Relaxed structures from a DFT study of these cases:
- the reaction Zr(CF3COO)3* + CF3COOH(g) → Zr(CF3COO)4* + H* (on O) at a top Zr atom (originally bonded to 6 O) on bare monoclinic ZrO2(-111)
- the reaction Zr(CF3COO)4* + 4 H* (on O) → Zr vacancy holding 4 H + Zr(CF3COO)4(g) at a top Zr atom (originally bonded to 6 O) on bare monoclinic ZrO2(-111)
- the reaction Zr* + 4 CF3COOH(g) → Zr vacancy holding 4 H + Zr(CF3COO)4(g) at a top Zr atom (originally bonded to 6 O) on bare monoclinic ZrO2(-111)
- the etch reaction ZrO2(s) + 4 CF3COOH(g) → Zr(CF3COO)4(g) + 2 H2O(g) of bulk ZrO2 (P21/c)
- a top Zr atom (originally bonded to 6 O) carrying 3 CF3COO (the surface has 3 H on its O atoms) on bare monoclinic ZrO2(-111)
- a top Zr atom (originally bonded to 6 O) carrying 4 CF3COO (the surface has 4 H on its O atoms) on bare monoclinic ZrO2(-111)

They can include metastable forms and reference structures, such as a clean host or a free molecule. Learned potentials proposed many of the starting structures, and made any amorphous part.

A slab (C8F12H4O80Zr36), relaxed in r2SCAN+rVV10 with the first 36 atoms held:
140
Lattice="11.9703 0 0 -4.9808 11.1149 0 0 0 27.5" pbc="T T F"
O 8.003 3.232 6
O 2.352 6.937 6
O -3.298 10.642 6
O 10.682 0.442 6.446
O 5.031 4.147 6.446
O -0.619 7.852 6.446
O 4.436 0.532 6.537
O -1.214 4.237 6.537
O 5.106 7.942 6.537
O 8.232 0.659 6.926
Zr 9.528 2.347 6.899
O 2.582 4.364 6.926
Zr 3.877 6.052 6.899
O -3.069 8.069 6.926
Zr -1.773 9.757 6.899
O 1.8 2.027 7.142
O 8.12 5.732 7.142
O 2.47 9.437 7.142
Zr 3.832 2.599 7.155
Zr -1.819 6.304 7.155
Zr 4.501 10.009 7.155
Zr 6.307 0.128 7.431
Zr 0.589 0.353 7.428
Zr 0.657 3.833 7.431
Zr 6.909 4.058 7.428
Zr 6.976 7.538 7.431
Zr 1.258 7.763 7.428
O 5.876 2.143 7.948
O 0.226 5.848 7.948
O 6.546 9.553 7.948
O -0.562 2.257 8.149
O 5.758 5.962 8.149
O 0.108 9.667 8.149
O 8.593 3.098 8.498
O 2.943 6.803 8.498
O -2.708 10.508 8.498
O 3.772 2.978 9.144
O -1.863 6.671 9.14
O 4.437 10.372 9.135
O 6.693 0.217 9.514
O 1.048 3.922 9.517
O 7.375 7.617 9.513
O 0.244 0.312 9.717
O 0.916 7.723 9.736
O 6.564 4.019 9.761
Zr 6.207 9.472 10.028
Zr 5.542 2.083 10.079
Zr -0.122 5.773 10.09
O 4.242 0.477 10.171
O -1.403 4.162 10.2
O 4.923 7.875 10.184
Zr -0.282 2.303 10.256
Zr 6.056 6.012 10.32
Zr 0.39 9.713 10.281
Zr 8.606 3.584 10.546
Zr 2.963 7.3 10.479
Zr -2.689 11.035 10.481
O 9.742 1.72 10.605
O 4.107 5.44 10.626
O -1.547 9.148 10.624
Zr 8.435 0.167 10.776
Zr 2.812 3.841 10.783
Zr -2.815 7.539 10.757
O 1.739 1.913 11.085
O 8.13 5.595 11.088
O 2.454 9.307 11.071
O 7.282 1.974 11.325
O 1.668 5.693 11.303
O -4.004 9.41 11.269
O 5.227 10.325 11.637
O 4.512 2.896 11.693
O -1.104 6.591 11.702
O -0.26 2.769 12.316
O 6.167 6.605 12.34
O 0.479 10.317 12.302
O 3.319 7.42 12.612
O -2.393 11.069 12.584
H -1.056 3.133 12.737
O 8.872 3.629 12.664
O -3.165 7.512 12.842
O 8.131 0.078 12.881
O 2.435 3.779 12.911
Zr 2.175 9.205 13.232
Zr 1.445 1.829 13.312
Zr 7.94 5.472 13.288
O 0.875 7.633 13.318
Zr -3.621 9.49 13.332
Zr 2.124 5.821 13.401
Zr 7.703 2.138 13.521
O 6.509 3.916 13.525
Zr 5.233 10.614 13.608
O 0.243 0.169 13.655
Zr 4.523 3.321 13.723
Zr -1.159 7.121 13.766
Zr -0.593 11.027 13.813
O 4.146 5.381 13.921
Zr 5.086 7.265 13.869
O 6.476 8.906 13.936
O 5.795 1.521 13.958
O -1.746 9.196 14.209
O 3.297 1.641 14.255
O 3.997 9.136 14.292
O 9.6 1.341 14.405
O 0.406 5.358 14.429
O -2.373 5.698 14.413
H 10.182 1.942 14.897
O 0.575 2.642 14.917
O 6.726 6.333 14.897
O 0.961 9.971 14.888
O 2.679 6.921 15.299
H 0.639 9.28 15.488
O 8.075 3.19 15.573
O 3.476 3.721 15.844
H 6.807 5.972 15.784
O -0.552 7.602 15.935
Zr 0.244 4.19 15.994
O 10.217 3.322 16.232
C 8.975 3.477 16.378
C 2.519 6.549 16.487
C 2.962 3.033 16.748
O 1.727 5.709 16.933
F 4.698 7.357 16.926
F 5.087 1.979 16.986
C -0.749 6.967 16.991
F 3.335 0.709 17.071
O -0.923 5.737 17.125
O 1.794 3.134 17.196
C 3.82 1.923 17.404
F 8.095 5.358 17.512
C 3.456 7.274 17.479
C 8.466 4.074 17.718
F 3.027 8.522 17.692
F 7.391 3.408 18.144
F -0.646 9.097 18.07
C -0.76 7.788 18.304
F 3.567 6.648 18.638
F 3.805 2.021 18.733
F 9.386 4.047 18.673
F -1.896 7.574 18.975
F 0.267 7.412 19.08

A slab (C8F12H4O80Zr36), relaxed in r2SCAN+rVV10 with the first 36 atoms held:
140
Lattice="11.9703 0 0 -4.9808 11.1149 0 0 0 27.5" pbc="T T F"
O 8.003 3.232 6
O 2.352 6.937 6
O -3.298 10.642 6
O 10.682 0.442 6.446
O 5.031 4.147 6.446
O -0.619 7.852 6.446
O 4.436 0.532 6.537
O -1.214 4.237 6.537
O 5.106 7.942 6.537
O 8.232 0.659 6.926
Zr 9.528 2.347 6.899
O 2.582 4.364 6.926
Zr 3.877 6.052 6.899
O -3.069 8.069 6.926
Zr -1.773 9.757 6.899
O 1.8 2.027 7.142
O 8.12 5.732 7.142
O 2.47 9.437 7.142
Zr 3.832 2.599 7.155
Zr -1.819 6.304 7.155
Zr 4.501 10.009 7.155
Zr 6.307 0.128 7.431
Zr 0.589 0.353 7.428
Zr 0.657 3.833 7.431
Zr 6.909 4.058 7.428
Zr 6.976 7.538 7.431
Zr 1.258 7.763 7.428
O 5.876 2.143 7.948
O 0.226 5.848 7.948
O 6.546 9.553 7.948
O -0.562 2.257 8.149
O 5.758 5.962 8.149
O 0.108 9.667 8.149
O 8.593 3.098 8.498
O 2.943 6.803 8.498
O -2.708 10.508 8.498
O 3.772 2.976 9.143
O -1.862 6.676 9.138
O 4.438 10.373 9.137
O 6.695 0.212 9.514
O 1.048 3.925 9.513
O 7.372 7.62 9.513
O 0.243 0.313 9.716
O 0.916 7.722 9.739
O 6.562 4.018 9.757
Zr 6.206 9.471 10.027
Zr 5.546 2.081 10.072
Zr -0.12 5.773 10.092
O 4.244 0.48 10.17
O -1.404 4.162 10.192
O 4.92 7.873 10.186
Zr -0.281 2.302 10.257
Zr 6.054 6.009 10.311
Zr 0.389 9.712 10.282
Zr 8.609 3.585 10.544
Zr 2.959 7.29 10.489
Zr -2.69 11.047 10.483
O 9.748 1.715 10.616
O 4.106 5.435 10.626
O -1.548 9.155 10.632
Zr 8.436 0.163 10.778
Zr 2.799 3.846 10.777
Zr -2.818 7.545 10.751
O 1.734 1.919 11.087
O 8.13 5.595 11.079
O 2.458 9.3 11.077
O 7.287 1.973 11.314
O 1.661 5.692 11.315
O -4 9.423 11.267
O 5.225 10.309 11.642
O 4.512 2.898 11.687
O -1.114 6.592 11.694
O -0.245 2.804 12.311
O 6.167 6.605 12.329
O 0.481 10.315 12.298
O 3.308 7.398 12.626
O -2.383 11.107 12.595
H -1.046 3.163 12.728
O 8.882 3.63 12.662
O -3.172 7.521 12.833
O 8.131 0.073 12.886
O 2.444 3.786 12.896
Zr 2.176 9.198 13.232
Zr 1.428 1.857 13.345
Zr 7.933 5.471 13.28
O 0.869 7.64 13.327
Zr -3.608 9.502 13.327
Zr 2.123 5.809 13.447
Zr 7.713 2.138 13.511
O 6.509 3.924 13.487
O 0.243 0.17 13.619
Zr 5.239 10.606 13.609
Zr 4.529 3.331 13.684
Zr -1.162 7.125 13.747
Zr -0.592 11.051 13.799
O 5.789 1.526 13.909
Zr 5.106 7.262 13.862
O 4.165 5.389 13.962
O 6.501 8.905 13.987
O -1.738 9.213 14.186
O 3.296 1.685 14.309
O 0.319 5.363 14.348
O 4.005 9.116 14.289
O 9.633 1.345 14.364
O -2.414 5.726 14.428
H 10.25 1.939 14.823
O 0.455 2.602 14.925
O 6.703 6.291 14.923
O 0.962 9.996 14.881
O 2.561 6.909 15.357
H 0.672 9.321 15.51
O 8.019 3.09 15.554
O 2.664 4.022 15.627
H 7.204 6.671 15.652
Zr 0.163 4.224 15.936
O -0.693 7.513 15.94
O 10.154 3.298 16.204
F 4.961 3.093 16.302
C 8.912 3.347 16.381
C 2.231 6.706 16.553
C 2.633 3.377 16.699
C -1.249 6.875 16.863
O 1.427 5.883 17.01
O -1.179 5.659 17.105
F -3.36 7.885 17.064
C 3.968 2.778 17.187
F 3.921 1.452 17.287
F 4.269 7.689 17.259
O 1.605 3.216 17.39
F 2.465 8.891 17.421
C 2.952 7.646 17.547
F 7.871 4.995 17.713
C 8.385 3.755 17.781
C -2.196 7.716 17.752
F -1.695 8.93 17.988
F 7.409 2.926 18.166
F 4.314 3.287 18.363
F 9.338 3.737 18.706
F 2.814 7.262 18.807
F -2.483 7.137 18.908

A slab (C8F12H4O80Zr36), relaxed in r2SCAN+rVV10 with the first 36 atoms held:
140
Lattice="11.9703 0 0 -4.9808 11.1149 0 0 0 27.5" pbc="T T F"
O 8.003 3.232 6
O 2.352 6.937 6
O -3.298 10.642 6
O 10.682 0.442 6.446
O 5.031 4.147 6.446
O -0.619 7.852 6.446
O 4.436 0.532 6.537
O -1.214 4.237 6.537
O 5.106 7.942 6.537
O 8.232 0.659 6.926
Zr 9.528 2.347 6.899
O 2.582 4.364 6.926
Zr 3.877 6.052 6.899
O -3.069 8.069 6.926
Zr -1.773 9.757 6.899
O 1.8 2.027 7.142
O 8.12 5.732 7.142
O 2.47 9.437 7.142
Zr 3.832 2.599 7.155
Zr -1.819 6.304 7.155
Zr 4.501 10.009 7.155
Zr 6.307 0.128 7.431
Zr 0.589 0.353 7.428
Zr 0.657 3.833 7.431
Zr 6.909 4.058 7.428
Zr 6.976 7.538 7.431
Zr 1.258 7.763 7.428
O 5.876 2.143 7.948
O 0.226 5.848 7.948
O 6.546 9.553 7.948
O -0.562 2.257 8.149
O 5.758 5.962 8.149
O 0.108 9.667 8.149
O 8.593 3.098 8.498
O 2.943 6.803 8.498
O -2.708 10.508 8.498
O 3.775 2.977 9.128
O -1.866 6.68 9.138
O 4.441 10.367 9.141
O 6.704 0.203 9.511
O 1.039 3.928 9.51
O 7.367 7.626 9.52
O 0.243 0.311 9.718
O 0.918 7.726 9.736
O 6.562 4.018 9.755
Zr 6.203 9.476 10.041
Zr 5.561 2.072 10.052
Zr -0.135 5.78 10.092
O 4.25 0.477 10.159
O -1.406 4.162 10.198
O 4.918 7.87 10.201
Zr -0.284 2.3 10.258
Zr 6.053 6.011 10.314
Zr 0.395 9.713 10.284
Zr 8.608 3.584 10.548
Zr 2.959 7.287 10.496
Zr -2.683 11.038 10.475
O 9.752 1.714 10.614
O 4.101 5.434 10.622
O -1.542 9.159 10.626
Zr 2.79 3.858 10.746
Zr 8.449 0.156 10.784
Zr -2.818 7.558 10.758
O 1.754 1.916 11.057
O 8.123 5.602 11.07
O 2.462 9.289 11.089
O 7.293 1.968 11.306
O 1.643 5.699 11.308
O -3.994 9.432 11.276
O 4.508 2.891 11.635
O -1.122 6.6 11.702
O 5.227 10.306 11.666
O -0.227 2.784 12.314
O 0.483 10.332 12.3
O 6.117 6.567 12.356
O -2.367 11.113 12.605
H -1.021 3.143 12.746
O 8.899 3.628 12.667
O 3.306 7.35 12.655
O -3.196 7.529 12.825
O 8.141 0.071 12.875
O 2.459 3.804 12.855
Zr 2.178 9.199 13.237
Zr 1.494 1.834 13.276
Zr 7.939 5.483 13.259
O 0.874 7.645 13.329
O 6.508 3.93 13.4
Zr 2.037 5.808 13.443
Zr -3.622 9.508 13.351
Zr 7.718 2.129 13.51
O 0.231 0.19 13.568
Zr 4.563 3.334 13.589
Zr 5.238 10.604 13.658
Zr -1.169 7.114 13.776
Zr -0.581 11.054 13.812
O 5.81 1.539 13.915
Zr 5.088 7.235 13.908
O 6.484 8.895 13.996
O 4.06 5.331 14.149
O -1.736 9.205 14.17
O 3.356 1.746 14.274
O 0.249 5.365 14.346
O 3.988 9.086 14.298
O 9.505 1.277 14.487
O -2.454 5.767 14.455
O 0.748 2.687 14.897
O 6.721 6.25 14.88
O 0.965 9.994 14.877
H 10.007 1.645 15.232
O 2.386 6.779 15.537
H 0.639 9.298 15.472
O 7.849 3.155 15.555
H 7.148 6.476 15.71
O -0.532 7.687 15.903
O 9.996 3.545 16.006
Zr 0.067 4.106 15.962
F -3.231 10.94 16.196
C 8.772 3.592 16.261
C 2.689 5.894 16.364
O 11.192 0.769 16.623
O 2.076 4.828 16.601
F 4.716 7.122 16.591
C -0.4 7.085 16.983
C 0.161 1.377 17.114
F 4.752 5.026 17.175
O -0.496 5.858 17.202
C 3.992 6.115 17.17
C 1.482 0.577 17.308
F 8.243 5.612 17.377
F 2.545 1.346 17.516
O 0.206 2.597 17.501
C 8.371 4.28 17.59
F 0.02 9.247 17.914
F 7.211 3.824 18.046
C -0.043 7.947 18.218
F -3.612 10.836 18.331
F 3.745 6.478 18.42
F 9.303 4.107 18.52
F 1.16 7.571 18.683
F -0.942 7.781 19.188

A slab (C8F12H4O80Zr36), relaxed in r2SCAN+rVV10 with the first 36 atoms held:
140
Lattice="11.9703 0 0 -4.9808 11.1149 0 0 0 27.5" pbc="T T F"
O 8.003 3.232 6
O 2.352 6.937 6
O -3.298 10.642 6
O 10.682 0.442 6.446
O 5.031 4.147 6.446
O -0.619 7.852 6.446
O 4.436 0.532 6.537
O -1.214 4.237 6.537
O 5.106 7.942 6.537
O 8.232 0.659 6.926
Zr 9.528 2.347 6.899
O 2.582 4.364 6.926
Zr 3.877 6.052 6.899
O -3.069 8.069 6.926
Zr -1.773 9.757 6.899
O 1.8 2.027 7.142
O 8.12 5.732 7.142
O 2.47 9.437 7.142
Zr 3.832 2.599 7.155
Zr -1.819 6.304 7.155
Zr 4.501 10.009 7.155
Zr 6.307 0.128 7.431
Zr 0.589 0.353 7.428
Zr 0.657 3.833 7.431
Zr 6.909 4.058 7.428
Zr 6.976 7.538 7.431
Zr 1.258 7.763 7.428
O 5.876 2.143 7.948
O 0.226 5.848 7.948
O 6.546 9.553 7.948
O -0.562 2.257 8.149
O 5.758 5.962 8.149
O 0.108 9.667 8.149
O 8.593 3.098 8.498
O 2.943 6.803 8.498
O -2.708 10.508 8.498
O 3.762 2.946 9.129
O -1.885 6.636 9.138
O 4.429 10.356 9.143
O 6.7 0.194 9.519
O 1.035 3.916 9.523
O 7.366 7.618 9.521
O 0.246 0.318 9.743
O 6.567 4.014 9.749
O 0.916 7.719 9.724
Zr 5.558 2.066 10.037
Zr -0.096 5.794 10.066
Zr 6.186 9.487 10.067
O 4.267 0.46 10.233
O 4.919 7.871 10.223
Zr -0.297 2.318 10.349
O -1.383 4.174 10.282
Zr 6.048 6.022 10.323
Zr 0.393 9.702 10.284
Zr 8.612 3.571 10.511
Zr 2.956 7.262 10.499
O -1.573 9.137 10.539
Zr -2.686 10.99 10.46
O 9.739 1.725 10.576
O 4.098 5.425 10.561
Zr 8.474 0.131 10.8
Zr 2.795 3.883 10.758
Zr -2.829 7.538 10.757
O 1.78 1.886 11.065
O 8.113 5.577 11.088
O 2.448 9.271 11.091
O 7.309 1.973 11.296
O 1.655 5.683 11.318
O -3.996 9.398 11.293
O 4.527 2.931 11.6
O -1.069 6.702 11.654
O 5.237 10.361 11.668
O 6.101 6.503 12.363
O 0.37 10.054 12.358
O -0.252 2.742 12.46
O 3.304 7.321 12.62
O -2.361 11.047 12.592
O 8.908 3.639 12.67
H 0.157 4.632 12.702
O 8.053 0.015 12.887
O 2.447 3.731 12.871
O -3.194 7.469 12.857
Zr 1.513 1.741 13.159
Zr 7.781 5.456 13.239
Zr 2.176 9.134 13.234
Zr -3.666 9.447 13.369
Zr 7.686 2.034 13.461
O 6.528 3.826 13.547
O 0.29 0.171 13.638
Zr 4.525 3.23 13.559
O 0.083 5.061 13.573
O 0.927 7.522 13.622
O 5.695 1.422 13.707
Zr 2.2 5.771 13.664
Zr -1.15 7.085 13.699
Zr 5.21 10.718 13.758
Zr -0.605 10.959 13.846
O 9.728 1.616 13.931
O 4.213 5.214 13.922
O 6.441 8.862 13.889
Zr 4.994 7.28 13.969
Zr -1.44 3.512 14.185
O -2.346 5.478 14.168
O -1.758 9.119 14.25
O 3.265 1.672 14.333
O 3.954 9.159 14.27
O 6.708 6.326 14.93
O 1.051 10.047 14.904
O 0.671 2.714 14.978
O 3.201 6.884 15.26
O 8.493 3.45 15.397
H 1.56 10.623 15.491
O 1.973 4.448 15.571
O 7.554 1.478 15.716
C 1.493 3.328 15.742
H 6.628 5.763 15.706
H 2.782 7.614 15.728
O -0.605 6.707 15.788
O 5.524 10.879 15.892
O -0.908 4.502 16.142
C 8.023 2.549 16.151
O 10.525 1.936 16.525
C -0.721 5.679 16.498
C 10.581 0.722 16.721
F 1.663 1.269 16.94
C 1.94 2.573 17.02
F 3.259 2.714 17.197
C 7.84 2.888 17.64
F 6.59 3.403 17.757
C -0.58 5.949 18.017
F 1.314 3.081 18.078
F 8.7 3.801 18.062
C 10.751 0.221 18.18
F 0.641 6.449 18.264
F 6.856 10.551 18.281
F 7.919 1.808 18.406
F -1.489 6.858 18.396
F 4.703 10.601 18.539
F -0.746 4.855 18.746
F 10.879 1.224 19.044

A slab (C8F12H4O80Zr36), relaxed in r2SCAN+rVV10 with the first 36 atoms held:
140
Lattice="11.9703 0 0 -4.9808 11.1149 0 0 0 27.5" pbc="T T F"
O 8.003 3.232 6
O 2.352 6.937 6
O -3.298 10.642 6
O 10.682 0.442 6.446
O 5.031 4.147 6.446
O -0.619 7.852 6.446
O 4.436 0.532 6.537
O -1.214 4.237 6.537
O 5.106 7.942 6.537
O 8.232 0.659 6.926
Zr 9.528 2.347 6.899
O 2.582 4.364 6.926
Zr 3.877 6.052 6.899
O -3.069 8.069 6.926
Zr -1.773 9.757 6.899
O 1.8 2.027 7.142
O 8.12 5.732 7.142
O 2.47 9.437 7.142
Zr 3.832 2.599 7.155
Zr -1.819 6.304 7.155
Zr 4.501 10.009 7.155
Zr 6.307 0.128 7.431
Zr 0.589 0.353 7.428
Zr 0.657 3.833 7.431
Zr 6.909 4.058 7.428
Zr 6.976 7.538 7.431
Zr 1.258 7.763 7.428
O 5.876 2.143 7.948
O 0.226 5.848 7.948
O 6.546 9.553 7.948
O -0.562 2.257 8.149
O 5.758 5.962 8.149
O 0.108 9.667 8.149
O 8.593 3.098 8.498
O 2.943 6.803 8.498
O -2.708 10.508 8.498
O 3.761 2.946 9.128
O -1.886 6.635 9.139
O 4.43 10.355 9.143
O 6.699 0.194 9.519
O 1.035 3.916 9.523
O 7.367 7.618 9.521
O 0.246 0.318 9.744
O 6.568 4.015 9.749
O 0.915 7.718 9.723
Zr 5.557 2.067 10.036
Zr -0.095 5.794 10.067
Zr 6.188 9.486 10.065
O 4.266 0.46 10.234
O 4.92 7.871 10.223
O -1.382 4.173 10.284
Zr 6.049 6.022 10.324
Zr 0.392 9.701 10.284
Zr -0.298 2.319 10.352
Zr 8.613 3.573 10.513
Zr 2.956 7.263 10.499
O -1.574 9.137 10.539
Zr -2.686 10.99 10.46
O 9.739 1.724 10.577
O 4.099 5.426 10.561
Zr 8.472 0.13 10.796
Zr 2.795 3.884 10.757
Zr -2.829 7.537 10.758
O 1.778 1.887 11.066
O 8.113 5.577 11.089
O 2.448 9.271 11.088
O 7.309 1.974 11.292
O 1.656 5.685 11.318
O -3.997 9.397 11.294
O 4.526 2.932 11.598
O -1.068 6.702 11.653
O 5.237 10.36 11.666
O 6.104 6.505 12.364
O 0.369 10.049 12.358
O -0.255 2.739 12.469
O 3.306 7.324 12.62
O -2.362 11.048 12.592
O 8.908 3.641 12.671
H 0.148 4.617 12.715
O 8.047 0.012 12.882
O 2.447 3.731 12.87
O -3.193 7.468 12.859
Zr 1.513 1.743 13.159
Zr 7.785 5.455 13.242
Zr 2.177 9.134 13.232
Zr -3.666 9.447 13.37
Zr 7.682 2.035 13.451
O 6.524 3.827 13.542
O 0.29 0.172 13.637
Zr 4.524 3.23 13.557
O 0.083 5.058 13.581
O 0.928 7.521 13.62
O 5.691 1.421 13.697
Zr 2.199 5.771 13.662
Zr -1.149 7.084 13.699
Zr 5.209 10.719 13.748
Zr -0.607 10.959 13.844
O 9.712 1.613 13.919
O 4.213 5.215 13.92
O 6.442 8.865 13.898
Zr 4.996 7.28 13.969
Zr -1.44 3.503 14.214
O -2.34 5.477 14.171
O 3.266 1.672 14.334
O -1.759 9.121 14.25
O 3.956 9.165 14.272
O 6.706 6.322 14.932
O 1.051 10.047 14.903
O 0.687 2.723 14.976
O 3.202 6.887 15.258
O 8.481 3.485 15.388
H 1.556 10.619 15.497
O 1.987 4.456 15.574
O 7.52 1.524 15.724
C 1.504 3.337 15.744
H 6.617 5.752 15.704
H 2.784 7.619 15.725
O -0.607 6.733 15.792
O 5.525 10.932 15.886
C 7.974 2.606 16.144
O -0.895 4.527 16.156
O 10.53 2.015 16.43
C -0.721 5.707 16.506
C 10.554 0.806 16.674
F 1.653 1.28 16.948
C 1.94 2.582 17.026
F 3.259 2.714 17.211
C 7.74 3 17.612
F 6.536 3.63 17.642
C -0.596 5.985 18.025
F 1.31 3.097 18.08
F 8.654 3.845 18.061
C 10.631 0.373 18.162
F 0.62 6.492 18.283
F 7.678 1.942 18.408
F -1.513 6.891 18.392
F 6.723 10.708 18.366
F 4.558 10.774 18.486
F -0.764 4.893 18.756
F 10.708 1.415 18.986

A slab (C8F12H4O80Zr36), relaxed in r2SCAN+rVV10 with the first 36 atoms held:
140
Lattice="11.9703 0 0 -4.9808 11.1149 0 0 0 27.5" pbc="T T F"
O 8.003 3.232 6
O 2.352 6.937 6
O -3.298 10.642 6
O 10.682 0.442 6.446
O 5.031 4.147 6.446
O -0.619 7.852 6.446
O 4.436 0.532 6.537
O -1.214 4.237 6.537
O 5.106 7.942 6.537
O 8.232 0.659 6.926
Zr 9.528 2.347 6.899
O 2.582 4.364 6.926
Zr 3.877 6.052 6.899
O -3.069 8.069 6.926
Zr -1.773 9.757 6.899
O 1.8 2.027 7.142
O 8.12 5.732 7.142
O 2.47 9.437 7.142
Zr 3.832 2.599 7.155
Zr -1.819 6.304 7.155
Zr 4.501 10.009 7.155
Zr 6.307 0.128 7.431
Zr 0.589 0.353 7.428
Zr 0.657 3.833 7.431
Zr 6.909 4.058 7.428
Zr 6.976 7.538 7.431
Zr 1.258 7.763 7.428
O 5.876 2.143 7.948
O 0.226 5.848 7.948
O 6.546 9.553 7.948
O -0.562 2.257 8.149
O 5.758 5.962 8.149
O 0.108 9.667 8.149
O 8.593 3.098 8.498
O 2.943 6.803 8.498
O -2.708 10.508 8.498
O 3.761 2.947 9.127
O -1.885 6.632 9.138
O 4.429 10.356 9.144
O 6.698 0.193 9.518
O 1.035 3.917 9.524
O 7.368 7.617 9.52
O 0.245 0.319 9.743
O 6.569 4.015 9.75
O 0.917 7.718 9.721
Zr 5.556 2.066 10.036
Zr -0.092 5.793 10.066
Zr 6.187 9.488 10.066
O 4.263 0.463 10.231
O 4.924 7.871 10.227
O -1.38 4.173 10.289
Zr 6.053 6.02 10.326
Zr 0.392 9.699 10.281
Zr -0.299 2.319 10.357
Zr 8.614 3.572 10.518
Zr 2.959 7.264 10.498
O -1.577 9.139 10.539
Zr -2.689 10.992 10.459
O 9.74 1.722 10.579
O 4.102 5.428 10.561
Zr 8.47 0.129 10.797
Zr 2.797 3.886 10.755
Zr -2.831 7.537 10.755
O 1.774 1.888 11.069
O 8.117 5.575 11.092
O 2.452 9.269 11.085
O 7.31 1.971 11.288
O 1.661 5.687 11.319
O -4.001 9.398 11.293
O 4.527 2.937 11.595
O -1.06 6.711 11.645
O 5.235 10.363 11.671
O 0.379 10.052 12.341
O 6.113 6.499 12.367
O -0.263 2.736 12.482
O 3.305 7.332 12.621
O -2.368 11.047 12.592
O 8.899 3.639 12.679
H 0.147 4.579 12.738
O 8.039 0.003 12.884
O 2.446 3.73 12.865
O -3.194 7.469 12.852
Zr 1.509 1.748 13.164
Zr 2.179 9.135 13.231
Zr 7.791 5.446 13.254
Zr -3.671 9.445 13.369
Zr 7.669 2.028 13.452
O 0.283 0.175 13.634
O 5.684 1.394 13.647
Zr 4.523 3.223 13.556
O 6.521 3.817 13.562
O 0.091 5.055 13.587
O 0.943 7.512 13.641
Zr 2.207 5.766 13.655
Zr -1.145 7.084 13.68
Zr 5.202 10.723 13.751
Zr -0.618 10.96 13.823
O 9.677 1.615 13.927
O 4.216 5.212 13.899
O 6.443 8.872 13.914
Zr 5.005 7.278 13.967
O -2.318 5.492 14.157
O 3.264 1.677 14.338
Zr -1.445 3.501 14.253
O -1.768 9.118 14.254
O 3.961 9.162 14.275
O 6.712 6.322 14.934
O 0.972 9.99 14.907
O 0.711 2.739 14.978
O 3.244 6.878 15.266
O 8.521 3.637 15.415
O 2.014 4.468 15.575
H 0.722 9.322 15.556
O 7.41 1.746 15.732
H 6.64 5.776 15.724
H 2.87 7.625 15.743
C 1.512 3.36 15.757
O -0.596 6.805 15.794
O 5.527 11.021 15.887
C 7.879 2.82 16.136
O -0.852 4.597 16.174
O 10.534 2.134 16.319
C -0.682 5.778 16.515
C 10.511 0.934 16.619
F 1.54 1.346 17.042
C 1.901 2.632 17.069
F 3.225 2.695 17.252
F 6.491 4.187 17.402
C 7.53 3.314 17.552
C -0.495 6.054 18.027
C 10.435 0.601 18.133
F 1.302 3.223 18.102
F 8.534 3.97 18.115
F 7.134 2.336 18.349
F 0.792 6.379 18.25
F 9.217 0.095 18.408
F -1.254 7.09 18.406
F 6.368 10.798 18.469
F -0.803 5.007 18.777
F 10.618 1.677 18.896
